Relaxed structures from a DFT study of these cases:
- a 2-atom Ti cluster on bare MgO(100)
- a single Ti adatom on bare MgO(100)
- a 3-atom Ti cluster on bare MgO(100)
- a 4-atom Ti cluster on bare MgO(100)
- a 5-atom Ti cluster on bare MgO(100)
- a 6-atom Ti cluster on bare MgO(100)

They can include metastable forms and reference structures, such as a clean host or a free molecule. Learned potentials proposed many of the starting structures, and made any amorphous part.

A slab (Mg48O48Ti4), relaxed in rev-vdW-DF2 with the first 32 atoms held:
100
Lattice="11.8655 0 0 0 11.8655 0 0 0 22.7" pbc="T T F"
O 1.465 1.476 2
O 4.431 1.476 2
O 7.398 1.476 2
O 10.364 1.476 2
Mg 2.948 2.96 2.04
Mg 5.915 2.96 2.04
Mg 8.881 2.96 2.04
Mg 11.847 2.96 2.04
O 1.465 4.443 2
O 4.431 4.443 2
O 7.398 4.443 2
O 10.364 4.443 2
Mg 2.948 5.926 2.04
Mg 5.915 5.926 2.04
Mg 8.881 5.926 2.04
Mg 11.847 5.926 2.04
O 1.465 7.409 2
O 4.431 7.409 2
O 7.398 7.409 2
O 10.364 7.409 2
Mg 2.948 8.892 2.04
Mg 5.915 8.892 2.04
Mg 8.881 8.892 2.04
Mg 11.847 8.892 2.04
O 1.465 10.376 2
O 4.431 10.376 2
O 7.398 10.376 2
O 10.364 10.376 2
Mg 2.948 11.859 2.04
Mg 5.915 11.859 2.04
Mg 8.881 11.859 2.04
Mg 11.847 11.859 2.04
Mg 1.444 1.497 4.148
Mg 4.443 1.488 4.15
O 8.876 2.967 4.134
O 11.845 2.962 4.146
Mg 7.4 4.444 4.144
Mg 10.354 4.453 4.134
O 2.948 5.926 4.136
O 5.922 5.921 4.134
O 8.881 5.926 4.136
O 11.84 5.931 4.134
Mg 7.407 7.399 4.134
Mg 10.362 7.407 4.144
O 5.917 8.89 4.145
O 8.886 8.885 4.134
Mg 1.453 10.364 4.15
Mg 4.453 10.355 4.148
O 8.881 11.859 4.136
Mg 7.401 1.477 4.153
Mg 10.357 1.476 4.153
O 2.95 2.937 4.186
O 5.904 2.949 4.162
Mg 1.465 4.45 4.153
Mg 4.432 4.446 4.154
Mg 1.464 7.406 4.154
Mg 4.431 7.402 4.153
O 2.946 8.915 4.186
O 11.858 8.903 4.162
Mg 7.405 10.376 4.153
Mg 10.361 10.375 4.154
O 0.004 11.857 4.186
O 2.948 11.859 4.188
O 5.892 11.861 4.185
Mg 11.776 3.03 6.249
Mg 5.986 8.822 6.249
Mg 2.949 11.859 6.186
O 7.415 1.5 6.268
O 10.331 1.493 6.254
Mg 5.949 2.993 6.284
Mg 8.874 2.966 6.26
O 7.404 4.449 6.287
O 1.448 4.476 6.253
O 4.455 4.459 6.27
O 10.344 4.463 6.274
Mg 2.948 5.926 6.268
Mg 5.921 5.919 6.26
Mg 8.881 5.926 6.259
Mg 11.84 5.933 6.26
O 1.441 7.394 6.272
O 4.449 7.376 6.253
O 7.417 7.389 6.273
O 10.358 7.403 6.287
Mg 8.887 8.886 6.26
Mg 11.812 8.858 6.284
O 7.431 10.359 6.254
O 10.347 10.352 6.268
Mg 8.881 11.859 6.268
Mg 6.035 0.015 6.38
O 1.395 1.545 6.354
Mg 2.969 3.08 6.377
Mg 2.928 8.771 6.377
O 4.502 10.307 6.354
Mg 11.726 11.837 6.38
O 4.438 1.481 6.458
O 1.458 10.371 6.458
Ti 1.535 1.413 8.313
Ti 4.361 10.437 8.313
Ti 3.911 0.986 8.499
Ti 1.982 10.861 8.496

A slab (Mg48O48Ti4, net moment 6 μB), relaxed in PBEsol with the first 32 atoms held:
100
Lattice="11.8655 0 0 0 11.8655 0 0 0 22.7" pbc="T T F"
O 1.465 1.476 2
O 4.431 1.476 2
O 7.398 1.476 2
O 10.364 1.476 2
Mg 2.948 2.96 2.04
Mg 5.915 2.96 2.04
Mg 8.881 2.96 2.04
Mg 11.847 2.96 2.04
O 1.465 4.443 2
O 4.431 4.443 2
O 7.398 4.443 2
O 10.364 4.443 2
Mg 2.948 5.926 2.04
Mg 5.915 5.926 2.04
Mg 8.881 5.926 2.04
Mg 11.847 5.926 2.04
O 1.465 7.409 2
O 4.431 7.409 2
O 7.398 7.409 2
O 10.364 7.409 2
Mg 2.948 8.892 2.04
Mg 5.915 8.892 2.04
Mg 8.881 8.892 2.04
Mg 11.847 8.892 2.04
O 1.465 10.376 2
O 4.431 10.376 2
O 7.398 10.376 2
O 10.364 10.376 2
Mg 2.948 11.859 2.04
Mg 5.915 11.859 2.04
Mg 8.881 11.859 2.04
Mg 11.847 11.859 2.04
Mg 1.473 1.472 4.128
Mg 4.431 1.475 4.125
Mg 7.389 1.471 4.126
Mg 10.366 1.475 4.135
O 2.952 2.952 4.12
O 5.913 2.953 4.121
O 8.89 2.969 4.146
O 11.838 2.968 4.149
Mg 1.472 4.439 4.136
Mg 4.432 4.44 4.126
Mg 7.392 4.443 4.138
Mg 10.365 4.45 4.149
O 2.95 5.926 4.122
O 5.913 5.926 4.122
Mg 1.471 7.409 4.138
Mg 4.431 7.412 4.126
Mg 7.391 7.412 4.137
Mg 10.363 7.402 4.149
O 2.95 8.899 4.121
O 5.911 8.9 4.12
O 8.89 8.884 4.149
O 11.838 8.883 4.146
Mg 1.474 10.381 4.126
Mg 4.431 10.377 4.126
Mg 7.39 10.38 4.128
Mg 10.362 10.377 4.135
O 2.951 11.859 4.124
O 5.912 11.859 4.124
O 8.879 11.859 4.127
O 11.849 11.858 4.127
O 8.901 5.926 4.195
O 11.828 5.926 4.194
Mg 0.047 2.898 6.246
Mg 8.82 2.897 6.225
Mg 2.966 2.954 6.224
Mg 5.899 2.955 6.223
O 1.511 4.412 6.218
O 7.359 4.415 6.226
Mg 2.979 5.925 6.227
Mg 5.883 5.927 6.227
O 1.504 7.437 6.225
O 7.352 7.44 6.219
Mg 2.964 8.897 6.223
Mg 5.897 8.898 6.224
Mg 0.042 8.955 6.225
Mg 8.815 8.954 6.246
Mg 2.955 11.858 6.223
Mg 5.907 11.859 6.223
Mg 8.88 11.859 6.228
Mg 11.849 11.859 6.228
O 1.481 1.457 6.253
O 4.432 1.474 6.26
O 7.383 1.46 6.253
O 10.364 1.468 6.256
O 4.433 4.441 6.254
O 4.43 7.411 6.255
O 1.48 10.392 6.253
O 4.43 10.378 6.26
O 7.381 10.395 6.253
O 10.364 10.383 6.256
O 10.365 4.374 6.431
Mg 0.157 5.913 6.357
Mg 8.706 5.939 6.358
O 10.363 7.478 6.431
Ti 10.312 4.659 8.394
Ti 10.419 7.195 8.393
Ti 11.809 5.874 9.957
Ti 8.93 5.984 9.965

A slab (Mg48O48Ti4, net moment 4 μB), relaxed in rev-vdW-DF2 with the first 32 atoms held:
100
Lattice="11.8655 0 0 0 11.8655 0 0 0 22.7" pbc="T T F"
O 1.465 1.476 2
O 4.431 1.476 2
O 7.398 1.476 2
O 10.364 1.476 2
Mg 2.948 2.96 2.04
Mg 5.915 2.96 2.04
Mg 8.881 2.96 2.04
Mg 11.847 2.96 2.04
O 1.465 4.443 2
O 4.431 4.443 2
O 7.398 4.443 2
O 10.364 4.443 2
Mg 2.948 5.926 2.04
Mg 5.915 5.926 2.04
Mg 8.881 5.926 2.04
Mg 11.847 5.926 2.04
O 1.465 7.409 2
O 4.431 7.409 2
O 7.398 7.409 2
O 10.364 7.409 2
Mg 2.948 8.892 2.04
Mg 5.915 8.892 2.04
Mg 8.881 8.892 2.04
Mg 11.847 8.892 2.04
O 1.465 10.376 2
O 4.431 10.376 2
O 7.398 10.376 2
O 10.364 10.376 2
Mg 2.948 11.859 2.04
Mg 5.915 11.859 2.04
Mg 8.881 11.859 2.04
Mg 11.847 11.859 2.04
Mg 1.473 1.471 4.144
Mg 4.431 1.475 4.143
Mg 7.389 1.471 4.144
O 2.95 2.954 4.139
O 5.913 2.954 4.139
Mg 4.431 4.439 4.142
O 2.95 5.926 4.139
O 5.913 5.926 4.138
Mg 4.431 7.413 4.142
O 2.95 8.898 4.139
O 5.913 8.898 4.139
Mg 1.473 10.381 4.144
Mg 4.431 10.377 4.143
Mg 7.389 10.381 4.144
O 2.952 11.859 4.141
O 5.911 11.859 4.141
O 8.878 11.859 4.143
O 11.85 11.859 4.143
Mg 10.364 1.474 4.153
O 8.89 2.97 4.166
O 11.838 2.97 4.166
Mg 1.472 4.441 4.155
Mg 7.39 4.44 4.155
Mg 10.364 4.446 4.156
O 8.903 5.926 4.209
O 11.825 5.926 4.21
Mg 1.472 7.412 4.155
Mg 7.39 7.412 4.154
Mg 10.364 7.406 4.157
O 8.89 8.883 4.166
O 11.838 8.882 4.167
Mg 10.364 10.378 4.153
O 1.481 1.459 6.281
O 4.431 1.475 6.289
O 7.381 1.459 6.28
O 10.364 1.47 6.28
Mg 0.045 2.895 6.277
Mg 8.818 2.894 6.275
Mg 2.964 2.955 6.264
Mg 5.899 2.955 6.265
O 1.501 4.42 6.255
O 4.432 4.441 6.284
O 7.363 4.421 6.258
Mg 2.978 5.926 6.261
Mg 5.885 5.926 6.262
O 1.501 7.432 6.255
O 4.431 7.411 6.284
O 7.363 7.432 6.254
Mg 2.964 8.897 6.264
Mg 5.899 8.897 6.264
Mg 0.044 8.957 6.278
Mg 8.818 8.958 6.274
O 1.481 10.393 6.281
O 4.432 10.377 6.289
O 7.381 10.393 6.28
O 10.364 10.382 6.28
Mg 2.956 11.859 6.262
Mg 5.907 11.859 6.261
Mg 8.88 11.859 6.266
Mg 11.848 11.859 6.266
Mg 0.139 5.926 6.373
Mg 8.725 5.926 6.366
O 10.359 4.386 6.466
O 10.359 7.466 6.469
Ti 10.365 4.629 8.431
Ti 10.361 7.219 8.434
Ti 11.797 5.926 10.033
Ti 8.991 5.919 10.094

A slab (Mg48O48Ti5, net moment 4 μB), relaxed in r2SCAN+rVV10 with the first 32 atoms held:
101
Lattice="11.8655 0 0 0 11.8655 0 0 0 22.7" pbc="T T F"
O 1.465 1.476 2
O 4.431 1.476 2
O 7.398 1.476 2
O 10.364 1.476 2
Mg 2.948 2.96 2.04
Mg 5.915 2.96 2.04
Mg 8.881 2.96 2.04
Mg 11.847 2.96 2.04
O 1.465 4.443 2
O 4.431 4.443 2
O 7.398 4.443 2
O 10.364 4.443 2
Mg 2.948 5.926 2.04
Mg 5.915 5.926 2.04
Mg 8.881 5.926 2.04
Mg 11.847 5.926 2.04
O 1.465 7.409 2
O 4.431 7.409 2
O 7.398 7.409 2
O 10.364 7.409 2
Mg 2.948 8.892 2.04
Mg 5.915 8.892 2.04
Mg 8.881 8.892 2.04
Mg 11.847 8.892 2.04
O 1.465 10.376 2
O 4.431 10.376 2
O 7.398 10.376 2
O 10.364 10.376 2
Mg 2.948 11.859 2.04
Mg 5.915 11.859 2.04
Mg 8.881 11.859 2.04
Mg 11.847 11.859 2.04
Mg 1.46 1.491 4.114
Mg 4.457 1.493 4.106
Mg 7.399 1.484 4.118
Mg 10.354 1.49 4.124
O 11.86 2.948 4.134
O 2.944 2.953 4.112
O 5.923 2.971 4.098
O 8.877 2.967 4.102
Mg 1.462 4.443 4.119
Mg 7.4 4.447 4.108
Mg 10.363 4.441 4.117
Mg 4.444 4.455 4.102
O 2.955 5.92 4.104
O 5.92 5.929 4.104
O 8.875 5.925 4.105
O 11.845 5.918 4.104
Mg 1.472 7.394 4.117
Mg 4.436 7.405 4.124
Mg 7.391 7.402 4.114
Mg 10.356 7.394 4.114
O 5.903 8.903 4.133
O 8.886 8.899 4.127
O 11.831 8.901 4.147
Mg 1.455 10.359 4.146
Mg 4.44 10.366 4.108
Mg 7.393 10.381 4.136
Mg 10.354 10.373 4.115
O 5.902 11.849 4.131
O 8.891 11.849 4.135
O 2.941 11.851 4.149
O 2.957 8.906 4.15
O 11.85 11.854 4.18
Mg 3.038 0.058 6.17
O 4.467 1.524 6.156
O 7.396 1.507 6.214
O 10.328 1.519 6.173
Mg 3.013 3.031 6.174
Mg 5.93 2.979 6.195
Mg 8.873 2.981 6.198
O 1.475 4.439 6.213
O 7.399 4.449 6.22
O 4.449 4.46 6.211
O 10.355 4.453 6.222
Mg 2.956 5.91 6.203
Mg 5.919 5.922 6.199
Mg 8.877 5.913 6.199
Mg 11.847 5.897 6.204
O 1.473 7.348 6.185
O 4.454 7.385 6.205
O 7.389 7.392 6.221
O 10.339 7.372 6.189
Mg 11.844 8.731 6.246
Mg 8.818 8.834 6.205
Mg 5.941 8.868 6.249
O 1.429 10.316 6.245
O 7.393 10.374 6.207
Mg 5.96 0.039 6.271
Mg 8.82 0.053 6.258
Mg 11.767 0.085 6.284
Mg 11.809 3.009 6.28
Mg 2.972 8.771 6.291
O 1.529 1.537 6.357
O 10.281 10.349 6.42
O 4.452 10.386 6.428
Ti 1.407 10.458 8.226
Ti 1.706 1.158 8.372
Ti 10.558 10.304 8.385
Ti 3.907 10.688 8.485
Ti 11.523 0.446 9.266

A slab (Mg48O48Ti5, net moment 4 μB), relaxed in r2SCAN+rVV10 with the first 32 atoms held:
101
Lattice="11.8655 0 0 0 11.8655 0 0 0 22.7" pbc="T T F"
O 1.465 1.476 2
O 4.431 1.476 2
O 7.398 1.476 2
O 10.364 1.476 2
Mg 2.948 2.96 2.04
Mg 5.915 2.96 2.04
Mg 8.881 2.96 2.04
Mg 11.847 2.96 2.04
O 1.465 4.443 2
O 4.431 4.443 2
O 7.398 4.443 2
O 10.364 4.443 2
Mg 2.948 5.926 2.04
Mg 5.915 5.926 2.04
Mg 8.881 5.926 2.04
Mg 11.847 5.926 2.04
O 1.465 7.409 2
O 4.431 7.409 2
O 7.398 7.409 2
O 10.364 7.409 2
Mg 2.948 8.892 2.04
Mg 5.915 8.892 2.04
Mg 8.881 8.892 2.04
Mg 11.847 8.892 2.04
O 1.465 10.376 2
O 4.431 10.376 2
O 7.398 10.376 2
O 10.364 10.376 2
Mg 2.948 11.859 2.04
Mg 5.915 11.859 2.04
Mg 8.881 11.859 2.04
Mg 11.847 11.859 2.04
Mg 1.461 1.48 4.115
Mg 4.424 1.488 4.112
Mg 7.402 1.491 4.121
Mg 10.373 1.485 4.111
O 2.941 2.958 4.103
O 5.913 2.963 4.105
O 8.887 2.963 4.101
O 11.852 2.958 4.101
Mg 1.459 4.433 4.105
Mg 4.433 4.441 4.126
Mg 7.399 4.438 4.12
Mg 10.369 4.435 4.109
O 2.952 5.927 4.12
O 8.873 5.933 4.118
O 11.849 5.914 4.097
Mg 1.461 7.404 4.121
Mg 4.416 7.388 4.125
Mg 7.401 7.387 4.12
Mg 10.378 7.396 4.112
O 8.869 8.9 4.15
O 11.837 8.9 4.122
Mg 1.459 10.374 4.13
Mg 4.414 10.384 4.12
Mg 7.414 10.413 4.119
Mg 10.372 10.38 4.124
O 2.954 11.849 4.128
O 5.901 11.85 4.135
O 8.897 11.856 4.133
O 11.841 11.851 4.125
O 5.914 5.946 4.152
O 2.97 8.89 4.158
O 5.91 8.892 4.151
Mg 5.942 8.91 6.139
Mg 0.008 0.022 6.229
Mg 2.909 0.033 6.219
Mg 5.884 0.122 6.246
O 1.465 1.487 6.224
O 4.405 1.497 6.199
O 7.398 1.525 6.198
O 10.393 1.506 6.19
Mg 2.944 2.957 6.199
Mg 5.913 2.967 6.208
Mg 8.891 2.972 6.203
Mg 11.849 2.962 6.197
O 1.45 4.423 6.213
O 4.417 4.416 6.207
O 7.427 4.424 6.199
O 10.375 4.433 6.218
Mg 2.884 5.859 6.206
Mg 8.924 5.875 6.21
Mg 11.844 5.909 6.196
O 1.44 7.379 6.185
O 10.382 7.365 6.177
Mg 0.005 8.847 6.241
Mg 8.94 8.808 6.216
O 1.451 10.395 6.203
O 7.399 10.487 6.209
Mg 8.925 0.115 6.258
Mg 5.954 5.807 6.329
O 4.389 7.344 6.332
O 7.418 7.397 6.324
Mg 2.824 8.897 6.312
O 4.413 10.387 6.388
O 10.402 10.354 6.373
Ti 7.446 10.436 8.218
Ti 4.558 7.507 8.289
Ti 7.093 7.944 8.425
Ti 4.849 9.911 8.407
Ti 9.836 10.137 8.471

A slab (Mg48O48Ti5, net moment 4 μB), relaxed in r2SCAN+rVV10 with the first 32 atoms held:
101
Lattice="11.8655 0 0 0 11.8655 0 0 0 22.7" pbc="T T F"
O 1.465 1.476 2
O 4.431 1.476 2
O 7.398 1.476 2
O 10.364 1.476 2
Mg 2.948 2.96 2.04
Mg 5.915 2.96 2.04
Mg 8.881 2.96 2.04
Mg 11.847 2.96 2.04
O 1.465 4.443 2
O 4.431 4.443 2
O 7.398 4.443 2
O 10.364 4.443 2
Mg 2.948 5.926 2.04
Mg 5.915 5.926 2.04
Mg 8.881 5.926 2.04
Mg 11.847 5.926 2.04
O 1.465 7.409 2
O 4.431 7.409 2
O 7.398 7.409 2
O 10.364 7.409 2
Mg 2.948 8.892 2.04
Mg 5.915 8.892 2.04
Mg 8.881 8.892 2.04
Mg 11.847 8.892 2.04
O 1.465 10.376 2
O 4.431 10.376 2
O 7.398 10.376 2
O 10.364 10.376 2
Mg 2.948 11.859 2.04
Mg 5.915 11.859 2.04
Mg 8.881 11.859 2.04
Mg 11.847 11.859 2.04
Mg 1.453 1.489 4.128
Mg 4.455 1.499 4.124
Mg 7.406 1.478 4.121
Mg 10.36 1.476 4.122
O 5.918 2.964 4.116
O 8.886 2.967 4.105
O 11.856 2.951 4.125
Mg 1.465 4.447 4.122
Mg 10.361 4.446 4.112
Mg 4.435 4.454 4.12
Mg 7.408 4.453 4.106
O 2.948 5.926 4.107
O 5.923 5.931 4.104
O 8.881 5.926 4.107
O 11.84 5.921 4.105
Mg 1.463 7.401 4.122
Mg 4.433 7.406 4.119
Mg 7.4 7.407 4.113
Mg 10.354 7.399 4.106
O 2.945 8.911 4.149
O 5.908 8.899 4.122
O 8.876 8.884 4.104
O 11.843 8.889 4.116
Mg 1.443 10.351 4.124
Mg 4.443 10.364 4.132
Mg 7.401 10.374 4.119
Mg 10.353 10.372 4.121
O 5.896 11.862 4.149
O 8.881 11.859 4.107
O 2.951 2.939 4.157
O 0.002 11.856 4.157
O 2.944 11.863 4.159
Mg 2.953 11.854 6.139
O 7.432 1.493 6.202
O 10.348 1.495 6.212
Mg 5.987 3.032 6.19
Mg 8.888 2.964 6.2
Mg 11.809 2.998 6.205
O 10.359 4.448 6.225
O 1.447 4.459 6.212
O 4.451 4.483 6.198
O 7.418 4.463 6.216
Mg 2.949 5.931 6.207
Mg 5.921 5.937 6.199
Mg 8.881 5.926 6.199
Mg 11.843 5.918 6.2
O 1.448 7.375 6.202
O 4.453 7.395 6.208
O 7.402 7.405 6.225
O 10.344 7.389 6.216
Mg 11.775 8.82 6.19
Mg 5.944 8.863 6.209
Mg 8.87 8.886 6.199
O 7.412 10.354 6.208
O 10.324 10.355 6.198
Mg 8.876 11.858 6.207
O 4.523 1.557 6.325
Mg 2.95 3.084 6.299
Mg 2.97 8.783 6.291
O 1.385 10.284 6.325
O 4.442 10.365 6.321
Mg 6.024 11.837 6.291
Mg 11.723 11.857 6.299
O 1.442 1.5 6.357
Ti 4.389 1.383 8.329
Ti 1.558 10.418 8.329
Ti 1.891 1.05 8.386
Ti 3.898 10.91 8.435
Ti 2.913 0.028 10.558

A slab (Mg48O48Ti5), relaxed in PBEsol with the first 32 atoms held:
101
Lattice="11.8655 0 0 0 11.8655 0 0 0 22.7" pbc="T T F"
O 1.465 1.476 2
O 4.431 1.476 2
O 7.398 1.476 2
O 10.364 1.476 2
Mg 2.948 2.96 2.04
Mg 5.915 2.96 2.04
Mg 8.881 2.96 2.04
Mg 11.847 2.96 2.04
O 1.465 4.443 2
O 4.431 4.443 2
O 7.398 4.443 2
O 10.364 4.443 2
Mg 2.948 5.926 2.04
Mg 5.915 5.926 2.04
Mg 8.881 5.926 2.04
Mg 11.847 5.926 2.04
O 1.465 7.409 2
O 4.431 7.409 2
O 7.398 7.409 2
O 10.364 7.409 2
Mg 2.948 8.892 2.04
Mg 5.915 8.892 2.04
Mg 8.881 8.892 2.04
Mg 11.847 8.892 2.04
O 1.465 10.376 2
O 4.431 10.376 2
O 7.398 10.376 2
O 10.364 10.376 2
Mg 2.948 11.859 2.04
Mg 5.915 11.859 2.04
Mg 8.881 11.859 2.04
Mg 11.847 11.859 2.04
Mg 1.463 1.475 4.136
Mg 4.428 1.484 4.131
Mg 7.398 1.49 4.134
Mg 10.371 1.483 4.13
O 2.941 2.956 4.118
O 5.912 2.966 4.115
O 8.887 2.965 4.114
O 11.854 2.956 4.116
Mg 1.463 4.434 4.122
Mg 4.433 4.44 4.139
Mg 7.397 4.438 4.135
Mg 10.369 4.434 4.123
O 2.953 5.928 4.139
O 8.871 5.933 4.131
O 11.851 5.916 4.112
Mg 1.463 7.408 4.147
Mg 4.416 7.391 4.141
Mg 7.397 7.384 4.118
Mg 10.38 7.395 4.13
Mg 4.418 10.386 4.127
Mg 7.412 10.419 4.124
Mg 10.368 10.381 4.111
O 2.953 11.845 4.149
O 5.897 11.854 4.139
O 8.907 11.858 4.14
O 5.914 5.946 4.167
O 2.968 8.893 4.176
O 5.91 8.887 4.155
O 8.876 8.896 4.153
O 11.83 8.907 4.155
Mg 1.458 10.372 4.16
O 11.835 11.842 4.155
O 4.41 1.493 6.233
O 7.393 1.537 6.216
O 10.392 1.502 6.222
Mg 2.946 2.954 6.225
Mg 5.912 2.963 6.23
Mg 8.889 2.972 6.228
Mg 11.85 2.961 6.223
O 1.452 4.422 6.247
O 4.422 4.412 6.235
O 7.425 4.428 6.238
O 10.375 4.43 6.249
Mg 2.896 5.858 6.249
Mg 8.924 5.873 6.233
Mg 11.845 5.905 6.221
O 1.446 7.378 6.236
O 10.374 7.363 6.203
Mg 8.903 8.81 6.211
Mg 5.955 8.929 6.154
O 7.416 10.486 6.162
Mg 0.011 0.027 6.283
Mg 2.923 0.029 6.26
Mg 5.899 0.102 6.296
Mg 8.892 0.124 6.292
O 1.467 1.486 6.264
Mg 0.002 8.837 6.316
Mg 2.843 8.907 6.349
O 1.448 10.395 6.252
Mg 5.945 5.814 6.351
O 4.393 7.355 6.356
O 7.413 7.38 6.377
O 4.428 10.381 6.444
O 10.379 10.35 6.527
Ti 7.51 10.394 8.217
Ti 4.589 7.558 8.299
Ti 7.134 7.986 8.419
Ti 4.963 9.857 8.446
Ti 9.741 10.111 8.435

A slab (Mg48O48Ti5), relaxed in rev-vdW-DF2 with the first 32 atoms held:
101
Lattice="11.8655 0 0 0 11.8655 0 0 0 22.7" pbc="T T F"
O 1.465 1.476 2
O 4.431 1.476 2
O 7.398 1.476 2
O 10.364 1.476 2
Mg 2.948 2.96 2.04
Mg 5.915 2.96 2.04
Mg 8.881 2.96 2.04
Mg 11.847 2.96 2.04
O 1.465 4.443 2
O 4.431 4.443 2
O 7.398 4.443 2
O 10.364 4.443 2
Mg 2.948 5.926 2.04
Mg 5.915 5.926 2.04
Mg 8.881 5.926 2.04
Mg 11.847 5.926 2.04
O 1.465 7.409 2
O 4.431 7.409 2
O 7.398 7.409 2
O 10.364 7.409 2
Mg 2.948 8.892 2.04
Mg 5.915 8.892 2.04
Mg 8.881 8.892 2.04
Mg 11.847 8.892 2.04
O 1.465 10.376 2
O 4.431 10.376 2
O 7.398 10.376 2
O 10.364 10.376 2
Mg 2.948 11.859 2.04
Mg 5.915 11.859 2.04
Mg 8.881 11.859 2.04
Mg 11.847 11.859 2.04
Mg 4.428 1.484 4.147
Mg 10.371 1.484 4.148
O 2.942 2.956 4.135
O 5.913 2.965 4.132
O 8.887 2.965 4.131
O 11.853 2.956 4.133
Mg 1.463 4.434 4.138
Mg 10.368 4.435 4.139
O 8.871 5.934 4.148
O 11.851 5.917 4.13
Mg 7.397 7.387 4.135
Mg 10.378 7.396 4.148
Mg 4.419 10.385 4.141
Mg 7.411 10.416 4.145
Mg 10.368 10.381 4.12
Mg 1.463 1.475 4.152
Mg 7.399 1.489 4.15
Mg 4.433 4.439 4.155
Mg 7.397 4.438 4.152
O 2.953 5.929 4.156
O 5.914 5.947 4.182
Mg 1.463 7.408 4.163
Mg 4.417 7.392 4.156
O 2.968 8.892 4.191
O 5.91 8.887 4.178
O 8.877 8.898 4.172
O 11.83 8.907 4.169
Mg 1.46 10.373 4.176
O 2.952 11.845 4.165
O 11.836 11.842 4.17
O 5.898 11.852 4.155
O 8.907 11.856 4.156
O 7.394 1.529 6.246
O 10.373 7.37 6.233
Mg 8.9 8.82 6.249
Mg 5.952 8.926 6.197
O 7.416 10.478 6.201
Mg 0.01 0.025 6.315
Mg 2.924 0.026 6.294
Mg 5.899 0.096 6.323
Mg 8.895 0.115 6.321
O 1.467 1.485 6.293
O 4.412 1.491 6.26
O 10.39 1.498 6.251
Mg 2.947 2.954 6.263
Mg 5.913 2.962 6.267
Mg 8.888 2.97 6.266
Mg 11.85 2.961 6.261
O 1.452 4.423 6.275
O 4.422 4.415 6.263
O 7.423 4.429 6.266
O 10.374 4.432 6.279
Mg 2.897 5.86 6.279
Mg 8.921 5.878 6.268
Mg 11.845 5.907 6.259
O 1.449 7.381 6.264
Mg 0.001 8.841 6.342
O 1.448 10.393 6.28
Mg 5.945 5.819 6.378
O 4.394 7.356 6.399
O 7.41 7.385 6.406
Mg 2.849 8.907 6.376
O 4.427 10.379 6.471
O 10.38 10.352 6.566
Ti 7.506 10.409 8.291
Ti 4.585 7.548 8.371
Ti 7.137 7.986 8.494
Ti 4.955 9.865 8.519
Ti 9.745 10.108 8.51

A slab (Mg48O48Ti5, net moment 2 μB), relaxed in PBEsol with the first 32 atoms held:
101
Lattice="11.8655 0 0 0 11.8655 0 0 0 22.7" pbc="T T F"
O 1.465 1.476 2
O 4.431 1.476 2
O 7.398 1.476 2
O 10.364 1.476 2
Mg 2.948 2.96 2.04
Mg 5.915 2.96 2.04
Mg 8.881 2.96 2.04
Mg 11.847 2.96 2.04
O 1.465 4.443 2
O 4.431 4.443 2
O 7.398 4.443 2
O 10.364 4.443 2
Mg 2.948 5.926 2.04
Mg 5.915 5.926 2.04
Mg 8.881 5.926 2.04
Mg 11.847 5.926 2.04
O 1.465 7.409 2
O 4.431 7.409 2
O 7.398 7.409 2
O 10.364 7.409 2
Mg 2.948 8.892 2.04
Mg 5.915 8.892 2.04
Mg 8.881 8.892 2.04
Mg 11.847 8.892 2.04
O 1.465 10.376 2
O 4.431 10.376 2
O 7.398 10.376 2
O 10.364 10.376 2
Mg 2.948 11.859 2.04
Mg 5.915 11.859 2.04
Mg 8.881 11.859 2.04
Mg 11.847 11.859 2.04
Mg 1.452 1.489 4.14
Mg 4.456 1.501 4.135
Mg 7.407 1.479 4.137
Mg 10.361 1.476 4.136
O 5.919 2.964 4.13
O 8.886 2.967 4.117
O 11.856 2.951 4.139
Mg 1.466 4.445 4.136
Mg 10.362 4.445 4.126
Mg 4.434 4.452 4.137
Mg 7.408 4.453 4.119
O 2.948 5.926 4.12
O 5.922 5.932 4.117
O 8.881 5.926 4.119
O 11.84 5.92 4.117
Mg 1.463 7.4 4.137
Mg 4.431 7.406 4.136
Mg 7.4 7.407 4.126
Mg 10.354 7.399 4.119
O 5.906 8.901 4.139
O 8.875 8.885 4.117
O 11.843 8.888 4.13
Mg 1.44 10.351 4.135
Mg 4.444 10.363 4.14
Mg 7.401 10.376 4.136
Mg 10.355 10.373 4.137
O 8.881 11.859 4.12
O 2.951 2.939 4.169
O 2.945 8.913 4.169
O 0.003 11.855 4.169
O 2.948 11.859 4.17
O 5.894 11.862 4.169
O 7.44 1.496 6.229
O 10.349 1.497 6.241
Mg 5.99 3.035 6.222
Mg 8.892 2.966 6.223
Mg 11.814 2.993 6.235
O 1.444 4.458 6.241
O 4.451 4.485 6.229
O 7.42 4.465 6.246
Mg 2.948 5.926 6.231
Mg 5.921 5.937 6.223
Mg 8.881 5.926 6.221
Mg 11.841 5.915 6.223
O 1.445 7.367 6.229
O 4.452 7.395 6.241
O 10.342 7.387 6.246
Mg 11.772 8.817 6.222
Mg 5.948 8.859 6.235
Mg 8.87 8.886 6.223
O 7.412 10.354 6.241
O 10.322 10.356 6.229
Mg 2.948 11.859 6.151
Mg 8.881 11.859 6.231
Mg 11.727 0 6.336
Mg 2.942 3.08 6.336
O 10.36 4.447 6.255
O 7.402 7.405 6.255
Mg 2.955 8.772 6.335
Mg 6.035 11.852 6.335
O 1.45 1.492 6.382
O 4.523 1.568 6.357
O 1.374 10.284 6.357
O 4.447 10.361 6.381
Ti 4.351 1.396 8.334
Ti 1.545 10.455 8.334
Ti 1.957 0.984 8.4
Ti 3.938 10.868 8.4
Ti 2.949 11.857 10.439
